Relaxed structures from a DFT study of Ni on Si's site at the Si core of the basal 90° Shockley partial in SiC (P63mc)

They can include metastable forms and reference structures, such as a clean host or a free molecule. Learned potentials proposed many of the starting structures, and made any amorphous part.

The defect in the dipole's cell (C448NiSi447, charge +2), relaxed in r2SCAN:
896
Lattice="19.5527 -20.1928 -1.5565 17.7566 20.1928 1.5522 0 0 12.3107" pbc="T T T"
Si 8.975 -2.385 -0.185
C 8.89 -5.502 -0.063
C 17.566 -17.966 -0.013
Si 19.366 -17.341 -0.008
C 19.448 -15.45 -0.01
Si 15.936 -14.791 -0.009
Si 21.241 -14.824 -0.011
C 15.967 -12.905 -0.011
C 21.28 -12.922 -0.013
Si 14.205 -12.272 -0.012
Si 19.511 -12.288 -0.011
Si 24.852 -12.313 -0.019
C 14.203 -10.402 -0.014
C 19.52 -10.396 -0.011
C 24.865 -10.399 -0.013
Si 12.429 -9.787 -0.016
Si 17.742 -9.765 -0.011
Si 23.084 -9.758 -0.011
Si 28.432 -9.767 -0.015
C 12.412 -7.915 -0.02
C 17.722 -7.873 -0.01
C 23.079 -7.843 -0.008
C 28.441 -7.832 -0.009
Si 8.883 -7.349 -0.036
Si 14.172 -7.28 -0.012
Si 19.491 -7.242 -0.008
Si 24.861 -7.203 -0.008
Si 30.233 -7.212 -0.012
C 14.132 -5.405 -0.008
C 19.441 -5.351 -0.006
C 24.838 -5.28 -0.004
C 30.256 -5.285 -0.011
Si 10.645 -4.885 -0.019
Si 5.408 -4.81 -0.021
Si 15.876 -4.748 -0.005
Si 21.204 -4.71 -0.006
Si 32.079 -4.697 -0.006
Si 26.628 -4.621 0.016
C 10.654 -3.055 -0.008
C 5.488 -2.925 -0.018
C 15.779 -2.857 0.004
C 21.097 -2.812 -0.007
C 32.153 -2.786 -0.007
C 26.589 -2.655 0.044
Si 13.992 -2.253 0.005
Si 3.788 -2.237 0.012
Si 19.273 -2.201 -0.002
Si 24.684 -2.138 0.009
Si 30.369 -2.136 -0.011
C 13.792 -0.366 0.03
C 19.076 -0.314 0.003
C 24.411 -0.254 -0.023
C 35.994 -0.304 -0.002
C 30.615 -0.236 -0.014
C 4.05 -0.345 0.073
Si 5.931 0.243 0.124
Si 11.995 0.229 0.073
Ni 27.231 0.416 0.234
Si 9.408 0.205 1.203
C 8.071 -3.026 1.363
C 8.969 2.095 1.414
C 20.224 -17.98 1.534
Si 22.037 -17.362 1.537
C 22.115 -15.466 1.53
C 16.8 -15.433 1.527
Si 23.918 -14.853 1.523
Si 18.582 -14.807 1.528
C 13.325 -12.879 1.527
C 18.62 -12.912 1.527
C 23.951 -12.94 1.522
Si 16.856 -12.278 1.527
Si 22.177 -12.297 1.526
C 11.548 -10.409 1.523
C 16.859 -10.397 1.526
C 22.19 -10.395 1.527
C 27.539 -10.41 1.523
Si 9.773 -9.802 1.52
Si 15.085 -9.774 1.526
Si 20.408 -9.763 1.529
Si 25.76 -9.759 1.526
C 9.765 -7.94 1.509
C 15.064 -7.892 1.525
C 20.393 -7.862 1.53
C 25.761 -7.832 1.53
Si 11.53 -7.321 1.525
Si 16.825 -7.256 1.529
Si 22.168 -7.229 1.531
Si 27.546 -7.193 1.532
C 6.256 -5.454 1.516
C 11.51 -5.462 1.529
C 16.776 -5.37 1.533
C 22.124 -5.33 1.533
C 27.551 -5.261 1.541
Si 8.029 -4.874 1.457
Si 13.243 -4.785 1.53
Si 18.53 -4.727 1.534
Si 23.896 -4.682 1.533
Si 29.369 -4.65 1.538
C 2.884 -2.87 1.542
C 13.171 -2.895 1.543
C 18.421 -2.833 1.538
C 23.797 -2.78 1.531
C 29.42 -2.725 1.54
Si 6.372 -2.357 1.527
Si 11.398 -2.31 1.527
Si 16.615 -2.217 1.544
Si 21.953 -2.182 1.533
Si 33.111 -2.18 1.536
C 21.739 -0.294 1.526
C 33.347 -0.284 1.518
Si 19.915 0.33 1.538
Si 35.159 0.337 1.533
Si 29.841 0.434 1.547
Si 25.142 0.527 1.486
C 19.741 2.22 1.542
Si 5.18 2.796 1.545
Si 10.755 2.756 1.516
Si 16.159 2.822 1.547
Si 21.478 2.87 1.541
C 5.246 4.697 1.536
C 10.689 4.659 1.532
C 16.072 4.712 1.543
C 21.403 4.749 1.542
C 31.914 4.78 1.543
Si 7.055 5.305 1.509
Si 12.47 5.314 1.54
Si 17.839 5.356 1.543
Si 23.149 5.406 1.546
Si 28.424 5.458 1.546
C 7.076 7.228 1.527
C 12.444 7.226 1.541
C 17.8 7.251 1.543
C 23.122 7.281 1.542
C 28.425 7.318 1.539
Si 10.655 7.85 1.539
Si 16.013 7.87 1.543
Si 21.342 7.89 1.542
Si 26.652 7.92 1.541
C 10.657 9.771 1.543
C 16.007 9.765 1.544
C 21.33 9.766 1.541
C 26.644 9.777 1.534
Si 14.229 10.4 1.544
Si 19.558 10.397 1.543
Si 24.868 10.387 1.538
C 14.249 12.31 1.548
C 19.571 12.288 1.545
C 24.866 12.252 1.534
Si 16.04 12.928 1.547
Si 21.347 12.9 1.542
C 21.388 14.782 1.543
Si 27.61 -2.076 1.599
C 11.159 -0.421 1.594
C 1.336 -0.317 1.553
C 16.405 -0.331 1.561
Si 3.149 0.302 1.569
Si 14.577 0.285 1.585
C 3.348 2.194 1.552
C 14.389 2.178 1.552
C 24.949 2.347 1.558
C 30.067 2.302 1.558
Si 26.691 2.949 1.593
Si 31.849 2.902 1.55
C 26.673 4.82 1.56
C 16.091 14.825 1.551
Si 17.89 15.449 1.551
C 17.996 17.347 1.557
Si 16.25 17.992 1.556
C 6.743 -0.522 1.76
C 28 -0.18 1.822
C 8.276 -0.526 2.472
Si 8.808 -2.356 2.906
Si 8.882 -7.336 3.044
C 8.879 -5.477 3.02
Si 10.619 -4.829 3.05
C 24.431 -0.247 3.017
C 30.765 -0.235 3.016
Si 7.942 2.718 2.973
C 7.953 4.641 3.027
C 17.566 -17.964 3.066
Si 19.363 -17.34 3.07
C 19.447 -15.448 3.068
Si 15.95 -14.777 3.067
Si 21.239 -14.823 3.067
C 15.975 -12.895 3.067
C 21.279 -12.921 3.065
Si 14.21 -12.271 3.067
Si 19.51 -12.287 3.067
Si 24.854 -12.315 3.059
C 14.206 -10.402 3.066
C 19.519 -10.396 3.067
C 24.866 -10.401 3.064
Si 12.432 -9.79 3.062
Si 17.742 -9.765 3.067
Si 23.083 -9.76 3.067
Si 28.432 -9.765 3.064
C 12.419 -7.924 3.058
C 17.721 -7.873 3.068
C 23.076 -7.847 3.07
C 28.44 -7.83 3.072
Si 14.174 -7.281 3.063
Si 19.49 -7.242 3.07
Si 24.856 -7.207 3.07
Si 30.232 -7.209 3.074
C 14.136 -5.405 3.065
C 19.44 -5.351 3.073
C 24.83 -5.291 3.071
C 30.254 -5.281 3.083
Si 5.408 -4.816 3.065
Si 15.877 -4.745 3.072
Si 21.203 -4.71 3.072
Si 32.081 -4.697 3.076
Si 26.616 -4.632 3.074
C 5.493 -2.939 3.074
C 10.576 -2.935 3.057
C 15.777 -2.852 3.08
C 21.094 -2.814 3.072
C 32.164 -2.795 3.081
C 26.56 -2.694 3.074
Si 3.782 -2.247 3.082
Si 13.983 -2.247 3.087
Si 19.272 -2.2 3.076
Si 24.682 -2.137 3.054
Si 30.394 -2.105 3.077
C 13.708 -0.365 3.142
C 3.966 -0.349 3.113
C 19.073 -0.315 3.074
C 35.993 -0.303 3.079
Si 5.764 0.24 3.148
Si 0.5 0.322 3.096
Si 17.26 0.312 3.087
Si 22.558 0.366 3.055
Si 32.534 0.367 3.056
C 6.065 2.131 3.069
C 11.666 2.12 3.088
C 17.08 2.204 3.083
C 22.366 2.247 3.081
C 32.699 2.256 3.076
Si 13.457 2.782 3.091
Si 18.831 2.844 3.079
Si 24.079 2.927 3.105
Si 34.481 2.873 3.078
Si 29.278 3.015 3.101
C 13.38 4.68 3.082
C 18.746 4.73 3.08
C 24.037 4.793 3.09
C 29.3 4.858 3.082
Si 9.759 5.277 3.066
Si 15.159 5.334 3.083
Si 20.501 5.377 3.08
Si 25.785 5.445 3.092
Si 31.071 5.445 3.083
C 9.758 7.207 3.076
C 15.123 7.238 3.082
C 20.465 7.263 3.08
C 25.772 7.309 3.08
Si 7.977 7.859 3.07
Si 13.333 7.858 3.082
Si 18.683 7.88 3.081
Si 23.995 7.908 3.079
Si 29.311 7.925 3.079
C 13.332 9.767 3.084
C 18.673 9.766 3.082
C 23.984 9.771 3.077
Si 11.553 10.415 3.083
Si 16.898 10.399 3.083
Si 22.211 10.393 3.08
C 11.567 12.343 3.087
C 16.918 12.298 3.085
C 22.217 12.272 3.08
Si 13.366 12.948 3.086
Si 18.699 12.918 3.084
Si 23.99 12.872 3.073
C 18.751 14.809 3.087
C 13.407 14.853 3.089
Si 20.538 15.428 3.085
Si 15.22 15.464 3.09
C 15.319 17.366 3.093
Si 18.908 17.979 3.097
Si 11.825 0.22 3.189
C 27.536 2.385 3.16
Si 27.859 0.582 3.521
Si 8.34 0.214 4.295
C 8.057 -3.005 4.497
Si 29.965 0.547 4.504
C 8.796 2.081 4.504
C 20.219 -17.979 4.61
Si 22.033 -17.36 4.613
C 22.113 -15.465 4.605
C 16.801 -15.434 4.606
Si 23.917 -14.851 4.598
Si 18.583 -14.807 4.608
C 13.321 -12.886 4.605
C 18.62 -12.913 4.607
C 23.951 -12.939 4.598
Si 16.857 -12.278 4.607
Si 22.177 -12.297 4.603
C 11.549 -10.406 4.601
C 16.859 -10.397 4.607
C 22.19 -10.395 4.606
C 27.538 -10.411 4.599
Si 9.773 -9.802 4.595
Si 15.085 -9.772 4.605
Si 20.408 -9.762 4.607
Si 25.759 -9.76 4.604
C 9.766 -7.942 4.582
C 15.063 -7.89 4.604
C 20.393 -7.86 4.608
C 25.76 -7.832 4.609
Si 11.529 -7.319 4.588
Si 16.825 -7.255 4.607
Si 22.169 -7.227 4.609
Si 27.543 -7.189 4.611
C 6.256 -5.46 4.597
C 11.509 -5.456 4.582
C 16.776 -5.37 4.611
C 22.127 -5.325 4.611
C 27.532 -5.249 4.621
Si 8.021 -4.865 4.556
Si 13.25 -4.796 4.604
Si 18.529 -4.726 4.612
Si 23.902 -4.676 4.611
Si 29.334 -4.612 4.611
C 2.885 -2.864 4.623
C 13.186 -2.917 4.615
C 18.422 -2.832 4.616
C 23.814 -2.766 4.608
C 29.327 -2.627 4.61
Si 11.417 -2.363 4.627
Si 6.375 -2.298 4.61
Si 16.617 -2.217 4.619
Si 21.955 -2.177 4.61
Si 33.122 -2.178 4.609
C 1.347 -0.316 4.646
C 16.421 -0.331 4.626
C 21.721 -0.292 4.591
C 33.345 -0.282 4.603
Si 14.604 0.287 4.642
Si 19.904 0.33 4.608
Si 35.151 0.339 4.616
Si 25.104 0.395 4.617
C 3.361 2.188 4.637
C 14.405 2.18 4.625
C 19.728 2.22 4.618
C 24.958 2.289 4.635
C 30.145 2.396 4.621
Si 10.685 2.683 4.6
Si 5.2 2.781 4.629
Si 16.167 2.824 4.622
Si 21.463 2.87 4.617
Si 31.895 2.945 4.618
C 10.656 4.618 4.611
C 5.253 4.686 4.617
C 16.077 4.713 4.62
C 21.397 4.752 4.618
C 26.659 4.849 4.64
C 31.939 4.812 4.618
Si 7.062 5.292 4.589
Si 12.454 5.294 4.617
Si 17.842 5.357 4.62
Si 23.139 5.422 4.618
Si 28.423 5.462 4.626
C 7.078 7.22 4.605
C 12.436 7.215 4.619
C 17.802 7.251 4.62
C 23.117 7.292 4.617
C 28.425 7.323 4.621
Si 10.652 7.851 4.615
Si 16.014 7.87 4.62
Si 21.339 7.894 4.619
Si 26.65 7.924 4.618
C 10.657 9.772 4.619
C 16.007 9.765 4.621
C 21.327 9.769 4.619
C 26.643 9.779 4.611
Si 14.23 10.402 4.621
Si 19.556 10.398 4.621
Si 24.867 10.391 4.614
C 14.25 12.311 4.624
C 19.57 12.288 4.623
C 24.867 12.258 4.611
Si 16.04 12.929 4.624
Si 21.345 12.9 4.62
C 16.092 14.825 4.627
C 21.386 14.781 4.622
Si 17.89 15.45 4.627
C 17.998 17.35 4.634
Si 16.25 17.993 4.633
Si 27.376 -2.076 4.664
C 6.592 -0.402 4.69
Si 3.174 0.298 4.67
Si 26.659 3 4.658
C 11.03 -0.534 4.838
C 26.851 -0.243 4.807
C 9.486 -0.554 5.513
Si 8.975 -2.385 5.971
C 17.564 -17.966 6.147
C 19.448 -15.45 6.147
Si 15.938 -14.791 6.143
Si 21.24 -14.824 6.146
C 15.967 -12.905 6.144
C 21.28 -12.922 6.144
Si 14.205 -12.272 6.143
Si 19.511 -12.288 6.145
Si 24.852 -12.314 6.136
C 14.203 -10.402 6.143
C 19.52 -10.396 6.145
C 24.864 -10.4 6.142
Si 12.429 -9.785 6.14
Si 17.742 -9.765 6.145
Si 23.083 -9.76 6.144
Si 28.433 -9.768 6.139
C 12.413 -7.914 6.136
C 17.722 -7.872 6.146
C 23.075 -7.846 6.148
C 28.441 -7.835 6.145
Si 8.883 -7.349 6.119
Si 14.172 -7.28 6.144
Si 19.49 -7.241 6.148
Si 24.856 -7.207 6.148
Si 30.234 -7.215 6.138
C 8.89 -5.502 6.092
C 14.133 -5.404 6.148
C 30.258 -5.292 6.133
Si 10.645 -4.885 6.136
Si 5.407 -4.81 6.135
Si 32.081 -4.698 6.143
C 10.655 -3.055 6.147
C 5.487 -2.924 6.138
C 32.159 -2.79 6.139
Si 30.382 -2.117 6.126
C 24.26 -0.256 6.136
C 30.672 -0.224 6.085
Si 22.5 0.358 6.149
Si 32.503 0.373 6.123
C 11.694 2.121 6.143
Si 7.953 2.721 6.092
Si 24.052 2.95 6.146
C 7.957 4.644 6.127
Si 9.759 5.28 6.146
Si 7.977 7.859 6.147
Si 19.365 -17.342 6.15
C 19.44 -5.35 6.151
C 24.828 -5.29 6.155
Si 15.877 -4.747 6.151
Si 21.203 -4.708 6.151
Si 26.615 -4.638 6.179
C 15.781 -2.856 6.159
C 21.096 -2.808 6.152
C 26.561 -2.701 6.23
Si 13.993 -2.253 6.16
Si 3.787 -2.237 6.168
Si 19.272 -2.198 6.155
Si 24.648 -2.124 6.176
C 13.794 -0.366 6.185
C 4.049 -0.345 6.229
C 19.075 -0.311 6.16
C 35.983 -0.303 6.159
Si 11.996 0.229 6.228
Si 0.487 0.323 6.173
Si 17.252 0.312 6.17
C 6.096 2.14 6.185
C 17.076 2.203 6.165
C 22.347 2.249 6.154
C 32.698 2.256 6.154
C 27.507 2.373 6.199
Si 13.47 2.794 6.155
Si 18.829 2.842 6.161
Si 34.482 2.872 6.158
Si 29.269 2.965 6.159
C 13.385 4.687 6.157
C 18.746 4.729 6.16
C 24.026 4.813 6.151
C 29.291 4.827 6.163
Si 15.162 5.338 6.158
Si 20.501 5.377 6.159
Si 31.064 5.434 6.155
Si 25.771 5.47 6.162
C 9.758 7.209 6.153
C 15.126 7.239 6.159
C 20.466 7.263 6.159
C 25.767 7.325 6.158
Si 13.335 7.857 6.157
Si 18.683 7.88 6.16
Si 23.99 7.915 6.157
Si 29.311 7.929 6.157
C 13.334 9.765 6.158
C 18.672 9.766 6.16
C 23.982 9.776 6.154
Si 11.555 10.41 6.158
Si 16.898 10.399 6.161
Si 22.209 10.395 6.157
C 11.572 12.333 6.161
C 16.917 12.299 6.163
C 22.216 12.273 6.158
Si 13.368 12.945 6.163
Si 18.699 12.919 6.162
Si 23.99 12.87 6.152
C 13.413 14.848 6.166
C 18.75 14.81 6.165
Si 20.538 15.431 6.164
Si 15.223 15.464 6.166
C 15.325 17.364 6.17
Si 18.908 17.98 6.177
Si 5.93 0.243 6.28
Si 27.178 0.562 6.45
Si 9.408 0.204 7.358
C 8.071 -3.026 7.518
Si 8.029 -4.874 7.612
Si 29.939 0.407 7.646
Si 25.077 0.564 7.601
C 8.969 2.095 7.569
C 20.222 -17.981 7.691
Si 22.036 -17.363 7.694
C 22.114 -15.467 7.686
C 16.795 -15.435 7.684
Si 23.918 -14.853 7.678
Si 18.58 -14.808 7.684
C 13.321 -12.889 7.681
C 18.618 -12.914 7.683
C 23.951 -12.941 7.678
Si 16.854 -12.282 7.683
Si 22.177 -12.297 7.682
C 11.549 -10.408 7.68
C 16.858 -10.4 7.683
C 22.19 -10.395 7.684
C 27.539 -10.411 7.678
Si 9.772 -9.802 7.677
Si 15.084 -9.775 7.682
Si 20.408 -9.763 7.684
Si 25.76 -9.761 7.681
C 9.765 -7.94 7.665
C 15.064 -7.893 7.681
C 20.393 -7.861 7.686
C 25.762 -7.835 7.685
Si 11.53 -7.321 7.681
Si 16.825 -7.255 7.685
Si 22.168 -7.228 7.687
Si 27.548 -7.2 7.688
C 6.256 -5.454 7.671
C 11.511 -5.462 7.685
C 16.776 -5.37 7.689
C 22.123 -5.329 7.69
C 27.557 -5.274 7.697
Si 13.243 -4.785 7.686
Si 18.53 -4.726 7.69
Si 23.894 -4.68 7.693
Si 29.384 -4.674 7.686
C 2.882 -2.869 7.698
C 13.171 -2.895 7.698
C 18.422 -2.831 7.695
C 23.788 -2.777 7.702
C 29.453 -2.769 7.686
Si 6.372 -2.357 7.682
Si 11.398 -2.31 7.683
Si 16.616 -2.216 7.701
Si 21.946 -2.175 7.697
Si 33.106 -2.183 7.686
Si 27.661 -2.131 7.714
C 11.159 -0.421 7.749
C 1.333 -0.317 7.71
C 16.408 -0.33 7.719
C 21.716 -0.29 7.705
C 28.204 -0.265 7.723
C 33.311 -0.283 7.682
Si 3.147 0.303 7.725
Si 14.579 0.285 7.742
Si 19.907 0.331 7.706
Si 35.144 0.339 7.695
C 3.347 2.194 7.708
C 14.39 2.178 7.708
C 19.732 2.221 7.701
C 30.083 2.285 7.693
C 24.904 2.408 7.695
Si 5.18 2.796 7.701
Si 10.755 2.756 7.672
Si 16.16 2.821 7.704
Si 21.468 2.871 7.697
Si 31.86 2.902 7.687
Si 26.636 3.05 7.694
C 5.245 4.696 7.692
C 10.689 4.659 7.687
C 16.073 4.712 7.699
C 21.399 4.752 7.7
C 31.916 4.779 7.695
C 26.657 4.878 7.706
Si 7.055 5.305 7.665
Si 12.471 5.314 7.696
Si 17.84 5.356 7.699
Si 23.142 5.417 7.7
Si 28.424 5.471 7.694
C 7.076 7.228 7.683
C 12.445 7.225 7.697
C 17.801 7.251 7.699
C 23.119 7.289 7.698
C 28.426 7.327 7.696
Si 10.655 7.85 7.693
Si 16.014 7.869 7.699
Si 21.34 7.893 7.698
Si 26.65 7.926 7.698
C 10.658 9.771 7.697
C 16.007 9.765 7.7
C 21.328 9.768 7.697
C 26.644 9.781 7.691
Si 14.229 10.4 7.699
Si 19.556 10.398 7.699
Si 24.866 10.389 7.693
C 14.249 12.309 7.702
C 19.57 12.289 7.7
C 24.866 12.254 7.689
Si 16.039 12.928 7.703
Si 21.346 12.902 7.698
C 16.091 14.825 7.706
C 21.387 14.783 7.699
Si 17.889 15.45 7.706
C 17.995 17.348 7.713
Si 16.247 17.993 7.71
C 6.744 -0.522 7.915
C 8.277 -0.526 8.627
Si 8.808 -2.356 9.061
Si 7.942 2.718 9.128
C 17.558 -17.966 9.224
Si 19.361 -17.341 9.227
C 19.444 -15.45 9.224
Si 15.941 -14.787 9.223
Si 21.238 -14.823 9.223
C 15.968 -12.905 9.222
C 21.278 -12.921 9.221
Si 14.204 -12.277 9.222
Si 19.509 -12.288 9.222
Si 24.854 -12.316 9.214
C 14.205 -10.407 9.221
C 19.519 -10.396 9.223
C 24.866 -10.401 9.22
Si 12.432 -9.791 9.218
Si 17.741 -9.767 9.223
Si 23.084 -9.759 9.222
Si 28.433 -9.768 9.22
C 12.419 -7.925 9.214
C 17.721 -7.874 9.224
C 23.078 -7.845 9.224
C 28.442 -7.836 9.228
Si 8.883 -7.336 9.2
Si 14.174 -7.281 9.219
Si 19.49 -7.242 9.225
Si 24.86 -7.206 9.224
Si 30.235 -7.218 9.23
C 8.879 -5.478 9.175
C 14.136 -5.405 9.22
C 19.439 -5.351 9.229
C 24.837 -5.287 9.226
C 30.262 -5.297 9.238
Si 5.408 -4.816 9.221
Si 10.618 -4.829 9.205
Si 15.876 -4.746 9.228
Si 21.202 -4.709 9.229
Si 32.084 -4.704 9.23
Si 26.627 -4.634 9.224
C 5.493 -2.939 9.229
C 10.576 -2.935 9.212
C 15.776 -2.852 9.236
C 21.093 -2.813 9.235
C 32.165 -2.796 9.236
C 26.593 -2.682 9.214
Si 3.782 -2.247 9.237
Si 13.983 -2.247 9.243
Si 19.271 -2.2 9.237
Si 30.39 -2.151 9.235
Si 24.697 -2.121 9.207
C 19.074 -0.314 9.243
C 35.984 -0.303 9.238
C 24.447 -0.227 9.203
C 30.678 -0.248 9.226
Si 17.261 0.312 9.249
Si 22.574 0.369 9.225
Si 32.531 0.376 9.232
Si 27.528 0.595 9.165
C 6.066 2.131 9.224
C 11.666 2.12 9.243
C 17.081 2.204 9.242
C 22.363 2.25 9.239
C 32.684 2.255 9.235
C 27.5 2.399 9.222
Si 13.457 2.782 9.247
Si 18.832 2.845 9.239
Si 34.479 2.873 9.235
Si 24.064 2.952 9.245
Si 29.269 2.984 9.209
C 7.953 4.641 9.182
C 13.38 4.68 9.237
C 18.747 4.73 9.238
C 24.031 4.812 9.25
C 29.291 4.831 9.231
Si 9.759 5.277 9.221
Si 15.159 5.334 9.239
Si 20.502 5.377 9.239
Si 31.063 5.434 9.23
Si 25.777 5.461 9.25
C 9.758 7.207 9.231
C 15.124 7.238 9.238
C 20.466 7.263 9.237
C 25.77 7.318 9.241
Si 7.977 7.858 9.225
Si 13.334 7.858 9.238
Si 18.683 7.88 9.237
Si 23.992 7.911 9.238
Si 29.31 7.926 9.234
C 13.332 9.766 9.239
C 18.672 9.766 9.237
C 23.983 9.773 9.233
Si 11.554 10.413 9.236
Si 16.898 10.399 9.238
Si 22.21 10.395 9.235
C 11.568 12.34 9.24
C 16.917 12.298 9.241
C 22.216 12.273 9.235
Si 13.366 12.946 9.24
Si 18.699 12.919 9.24
Si 23.99 12.872 9.228
C 18.75 14.809 9.243
C 13.407 14.851 9.242
Si 20.537 15.429 9.241
Si 15.219 15.465 9.244
C 15.315 17.368 9.248
C 13.708 -0.365 9.297
C 3.967 -0.349 9.267
Si 5.764 0.24 9.303
Si 11.825 0.22 9.344
Si 0.497 0.321 9.253
Si 18.906 17.979 9.252
Si 8.34 0.214 10.45
C 9.766 -7.943 10.738
Si 11.529 -7.319 10.744
C 11.509 -5.456 10.738
Si 8.021 -4.865 10.711
C 8.057 -3.005 10.652
C 27.138 -0.179 10.709
C 8.796 2.081 10.659
Si 7.063 5.292 10.744
C 20.221 -17.979 10.764
Si 22.034 -17.36 10.767
C 22.114 -15.465 10.76
C 16.794 -15.436 10.762
Si 23.917 -14.851 10.753
Si 18.58 -14.809 10.763
C 13.318 -12.895 10.761
C 18.618 -12.914 10.761
C 23.951 -12.939 10.753
Si 16.854 -12.281 10.762
Si 22.177 -12.297 10.759
C 11.549 -10.411 10.756
C 16.858 -10.399 10.761
C 22.19 -10.394 10.761
C 27.538 -10.412 10.755
Si 9.773 -9.804 10.751
Si 15.084 -9.773 10.759
Si 20.409 -9.762 10.761
Si 25.76 -9.76 10.759
C 15.063 -7.891 10.759
C 20.395 -7.859 10.763
C 25.761 -7.832 10.763
Si 16.825 -7.256 10.762
Si 22.172 -7.225 10.764
Si 27.544 -7.191 10.766
C 6.257 -5.46 10.753
C 16.775 -5.371 10.766
C 22.132 -5.324 10.766
C 27.539 -5.249 10.774
Si 13.249 -4.796 10.76
Si 18.528 -4.727 10.768
Si 23.908 -4.673 10.764
Si 29.345 -4.633 10.766
C 2.886 -2.864 10.778
C 13.185 -2.917 10.77
C 18.419 -2.834 10.773
C 23.828 -2.762 10.761
C 29.353 -2.664 10.766
Si 11.417 -2.363 10.783
Si 6.375 -2.298 10.765
Si 16.616 -2.218 10.776
Si 21.966 -2.18 10.767
Si 33.116 -2.183 10.771
Si 27.464 -2.075 10.779
C 6.593 -0.402 10.845
C 1.35 -0.317 10.799
C 16.418 -0.331 10.784
C 21.753 -0.293 10.764
C 33.326 -0.283 10.773
Si 3.176 0.298 10.824
Si 14.602 0.287 10.799
Si 19.918 0.331 10.775
Si 35.149 0.338 10.777
Si 25.223 0.448 10.767
Si 30.064 0.529 10.754
C 3.362 2.188 10.792
C 14.405 2.18 10.781
C 19.738 2.22 10.779
C 24.967 2.305 10.767
C 30.077 2.341 10.768
Si 10.685 2.683 10.755
Si 5.2 2.781 10.784
Si 16.167 2.825 10.779
Si 21.473 2.87 10.777
Si 31.876 2.928 10.772
Si 26.672 2.976 10.801
C 10.656 4.618 10.767
C 5.253 4.686 10.772
C 16.076 4.714 10.776
C 21.401 4.751 10.778
C 26.668 4.832 10.784
C 31.917 4.791 10.773
Si 12.454 5.294 10.773
Si 17.842 5.358 10.776
Si 23.143 5.42 10.783
Si 28.425 5.451 10.778
C 7.079 7.22 10.76
C 12.437 7.214 10.774
C 17.801 7.252 10.776
C 23.118 7.29 10.779
C 28.427 7.313 10.773
Si 10.653 7.851 10.771
Si 16.014 7.87 10.776
Si 21.34 7.893 10.777
Si 26.652 7.92 10.777
C 10.658 9.771 10.775
C 16.007 9.766 10.777
C 21.328 9.768 10.775
C 26.644 9.776 10.769
Si 14.23 10.402 10.777
Si 19.556 10.398 10.776
Si 24.868 10.389 10.771
C 14.249 12.312 10.78
C 19.57 12.288 10.778
C 24.867 12.257 10.766
Si 16.039 12.929 10.78
Si 21.346 12.9 10.776
C 16.091 14.827 10.782
C 21.386 14.78 10.777
Si 17.889 15.451 10.783
C 17.994 17.351 10.79
Si 16.246 17.993 10.788
C 11.029 -0.533 10.993
C 9.485 -0.554 11.669
Si 7.953 2.721 12.247
Si 0.493 0.323 12.325
Si 17.252 0.311 12.325
Si 22.559 0.365 12.303
Si 32.511 0.375 12.311
C 6.097 2.14 12.34
C 11.693 2.121 12.299
C 17.079 2.203 12.32
C 22.377 2.247 12.313
C 27.497 2.34 12.345
C 32.675 2.255 12.312
Si 13.469 2.794 12.31
Si 18.832 2.843 12.317
Si 24.091 2.933 12.308
Si 29.244 2.942 12.337
Si 34.475 2.872 12.316
C 7.957 4.644 12.282
C 13.385 4.687 12.312
C 18.746 4.729 12.316
C 24.041 4.794 12.315
C 29.283 4.811 12.316
Si 9.759 5.28 12.301
Si 15.162 5.338 12.313
Si 20.502 5.376 12.316
Si 25.791 5.438 12.328
Si 31.057 5.424 12.318
C 9.759 7.209 12.308
C 15.125 7.24 12.314
C 20.465 7.262 12.315
C 25.774 7.303 12.316
Si 7.977 7.858 12.303
Si 13.334 7.857 12.312
Si 18.683 7.88 12.315
Si 23.996 7.906 12.315
Si 29.309 7.923 12.312
C 13.333 9.765 12.314
C 18.672 9.766 12.315
C 23.986 9.769 12.311
Si 11.555 10.41 12.316
Si 16.898 10.399 12.316
Si 22.211 10.392 12.313
C 11.572 12.332 12.321
C 16.917 12.299 12.318
C 22.217 12.27 12.313
Si 13.368 12.945 12.321
Si 18.699 12.919 12.317
Si 23.991 12.869 12.307
C 18.75 14.81 12.32
C 13.412 14.85 12.324
Si 20.538 15.431 12.319
Si 15.222 15.464 12.324
C 15.321 17.366 12.328
Si 18.909 17.98 12.332
